Relaxed structures from a DFT study of Si (Fd-3m); in shear on (001) along [110]

They can include metastable forms, forms that only their symmetry keeps from distorting, and reference structures, such as a clean host or a free molecule. Many lattices were held, and may come from another functional.

The crystal (Si), relaxed in r2SCAN with its shear strain held at 1.4% and its other strains free:
{"group": "C2/m", "cell": {"a": 6.619, "b": 3.847, "c": 3.846, "beta": 124.72}, "sites": [["Si", "4i", 0.125, 0.5, 0.8738]]}

The crystal (Si), relaxed in r2SCAN with its shear strain held at 3.5% and its other strains free:
{"group": "C2/m", "cell": {"a": 6.557, "b": 3.846, "c": 3.844, "beta": 123.86}, "sites": [["Si", "4i", 0.1252, 0.5, 0.872]]}

The crystal (Si), relaxed in r2SCAN with its shear strain held at 7% and its other strains free:
{"group": "C2/m", "cell": {"a": 6.459, "b": 3.847, "c": 3.834, "beta": 122.32}, "sites": [["Si", "4i", 0.1257, 0.5, 0.8695]]}

The crystal (Si), relaxed in r2SCAN with its shear strain held at 10.5% and its other strains free:
{"group": "C2/m", "cell": {"a": 6.374, "b": 3.843, "c": 3.821, "beta": 120.66}, "sites": [["Si", "4i", 0.1265, 0.5, 0.867]]}

The crystal (Si), relaxed in r2SCAN with its shear strain held at 14% and its other strains free:
{"group": "C2/m", "cell": {"a": 6.293, "b": 3.841, "c": 3.802, "beta": 118.89}, "sites": [["Si", "4i", 0.1276, 0.5, 0.8646]]}

The crystal (Si), relaxed in r2SCAN with its shear strain held at 17.5% and its other strains free:
{"group": "C2/m", "cell": {"a": 6.215, "b": 3.835, "c": 3.78, "beta": 117.07}, "sites": [["Si", "4i", 0.129, 0.5, 0.8616]]}

The crystal (Si), relaxed in r2SCAN with its shear strain held at 21% and its other strains free:
{"group": "C2/m", "cell": {"a": 6.144, "b": 3.829, "c": 3.754, "beta": 115.15}, "sites": [["Si", "4i", 0.1306, 0.5, 0.8583]]}

The crystal (Si), relaxed in r2SCAN with its shear strain held at 24.5% and its other strains free:
{"group": "C2/m", "cell": {"a": 6.082, "b": 3.822, "c": 3.728, "beta": 113.19}, "sites": [["Si", "4i", 0.1324, 0.5, 0.8551]]}

The crystal (Si), relaxed in r2SCAN with its shear strain held at 31.5% and its other strains free:
{"group": "C2/m", "cell": {"a": 5.975, "b": 3.772, "c": 3.669, "beta": 109.1}, "sites": [["Si", "4i", 0.136, 0.5, 0.8445]]}

The crystal (Si), relaxed in r2SCAN with its shear strain held at 29.75% and its other strains free:
{"group": "C2/m", "cell": {"a": 5.999, "b": 3.794, "c": 3.686, "beta": 110.16}, "sites": [["Si", "4i", 0.1353, 0.5, 0.8482]]}

The crystal (Si), relaxed in r2SCAN with its shear strain held at 28% and its other strains free:
{"group": "C2/m", "cell": {"a": 6.027, "b": 3.803, "c": 3.7, "beta": 111.17}, "sites": [["Si", "4i", 0.1342, 0.5, 0.8506]]}

The crystal (Si), relaxed in PBEsol with its shear strain held at 1.4% and its other strains free:
{"group": "C2/m", "cell": {"a": 6.614, "b": 3.844, "c": 3.843, "beta": 124.72}, "sites": [["Si", "4i", 0.125, 0.5, 0.8737]]}

The crystal (Si), relaxed in PBEsol with its shear strain held at 3.5% and its other strains free:
{"group": "C2/m", "cell": {"a": 6.552, "b": 3.843, "c": 3.84, "beta": 123.85}, "sites": [["Si", "4i", 0.1252, 0.5, 0.8718]]}

The crystal (Si), relaxed in PBEsol with its shear strain held at 7% and its other strains free:
{"group": "C2/m", "cell": {"a": 6.454, "b": 3.842, "c": 3.83, "beta": 122.31}, "sites": [["Si", "4i", 0.1257, 0.5, 0.8688]]}

The crystal (Si), relaxed in PBEsol with its shear strain held at 10.5% and its other strains free:
{"group": "C2/m", "cell": {"a": 6.362, "b": 3.839, "c": 3.814, "beta": 120.64}, "sites": [["Si", "4i", 0.1267, 0.5, 0.8658]]}

The crystal (Si), relaxed in PBEsol with its shear strain held at 14% and its other strains free:
{"group": "C2/m", "cell": {"a": 6.276, "b": 3.833, "c": 3.791, "beta": 118.87}, "sites": [["Si", "4i", 0.1279, 0.5, 0.8625]]}

The crystal (Si), relaxed in PBEsol with its shear strain held at 17.5% and its other strains free:
{"group": "C2/m", "cell": {"a": 6.194, "b": 3.825, "c": 3.763, "beta": 116.99}, "sites": [["Si", "4i", 0.1294, 0.5, 0.8588]]}

The crystal (Si), relaxed in PBEsol with its shear strain held at 21% and its other strains free:
{"group": "C2/m", "cell": {"a": 6.114, "b": 3.815, "c": 3.735, "beta": 115.1}, "sites": [["Si", "4i", 0.131, 0.5, 0.8547]]}

The crystal (Si), relaxed in PBEsol with its shear strain held at 28% and its other strains free:
{"group": "C2/m", "cell": {"a": 5.976, "b": 3.77, "c": 3.671, "beta": 111.08}, "sites": [["Si", "4i", 0.1348, 0.5, 0.8435]]}

The crystal (Si), relaxed in PBEsol with its shear strain held at 26.25% and its other strains free:
{"group": "C2/m", "cell": {"a": 6.007, "b": 3.787, "c": 3.689, "beta": 112.12}, "sites": [["Si", "4i", 0.1339, 0.5, 0.8468]]}

The crystal (Si), relaxed in PBEsol with its shear strain held at 24.5% and its other strains free:
{"group": "C2/m", "cell": {"a": 6.04, "b": 3.8, "c": 3.706, "beta": 113.14}, "sites": [["Si", "4i", 0.1329, 0.5, 0.8498]]}

The crystal (Si), relaxed in RPBE with its shear strain held at 1.4% and its other strains free:
{"group": "C2/m", "cell": {"a": 6.69, "b": 3.888, "c": 3.887, "beta": 124.72}, "sites": [["Si", "4i", 0.125, 0.5, 0.8738]]}

The crystal (Si), relaxed in RPBE with its shear strain held at 3.5% and its other strains free:
{"group": "C2/m", "cell": {"a": 6.627, "b": 3.887, "c": 3.885, "beta": 123.86}, "sites": [["Si", "4i", 0.1252, 0.5, 0.8721]]}

The crystal (Si), relaxed in RPBE with its shear strain held at 7% and its other strains free:
{"group": "C2/m", "cell": {"a": 6.527, "b": 3.887, "c": 3.876, "beta": 122.33}, "sites": [["Si", "4i", 0.1257, 0.5, 0.8696]]}

The crystal (Si), relaxed in RPBE with its shear strain held at 10.5% and its other strains free:
{"group": "C2/m", "cell": {"a": 6.439, "b": 3.885, "c": 3.862, "beta": 120.68}, "sites": [["Si", "4i", 0.1265, 0.5, 0.8671]]}

The crystal (Si), relaxed in RPBE with its shear strain held at 14% and its other strains free:
{"group": "C2/m", "cell": {"a": 6.359, "b": 3.883, "c": 3.842, "beta": 118.9}, "sites": [["Si", "4i", 0.1277, 0.5, 0.8648]]}

The crystal (Si), relaxed in RPBE with its shear strain held at 17.5% and its other strains free:
{"group": "C2/m", "cell": {"a": 6.28, "b": 3.877, "c": 3.819, "beta": 117.06}, "sites": [["Si", "4i", 0.1291, 0.5, 0.8618]]}

The crystal (Si), relaxed in RPBE with its shear strain held at 21% and its other strains free:
{"group": "C2/m", "cell": {"a": 6.209, "b": 3.87, "c": 3.791, "beta": 115.13}, "sites": [["Si", "4i", 0.1308, 0.5, 0.8584]]}

The crystal (Si), relaxed in RPBE with its shear strain held at 24.5% and its other strains free:
{"group": "C2/m", "cell": {"a": 6.145, "b": 3.863, "c": 3.76, "beta": 113.13}, "sites": [["Si", "4i", 0.1327, 0.5, 0.8547]]}

The crystal (Si), relaxed in RPBE with its shear strain held at 31.5% and its other strains free:
{"group": "C2/m", "cell": {"a": 6.024, "b": 3.798, "c": 3.69, "beta": 108.97}, "sites": [["Si", "4i", 0.1362, 0.5, 0.842]]}

The crystal (Si), relaxed in RPBE with its shear strain held at 29.75% and its other strains free:
{"group": "C2/m", "cell": {"a": 6.051, "b": 3.824, "c": 3.711, "beta": 110.06}, "sites": [["Si", "4i", 0.1355, 0.5, 0.8464]]}

The crystal (Si), relaxed in RPBE with its shear strain held at 28% and its other strains free:
{"group": "C2/m", "cell": {"a": 6.081, "b": 3.839, "c": 3.729, "beta": 111.1}, "sites": [["Si", "4i", 0.1345, 0.5, 0.8495]]}

The crystal (Si), relaxed in RPBE with its shear strain held at 26.81% and its other strains free:
{"group": "C2/m", "cell": {"a": 6.104, "b": 3.849, "c": 3.742, "beta": 111.81}, "sites": [["Si", "4i", 0.1339, 0.5, 0.8517]]}
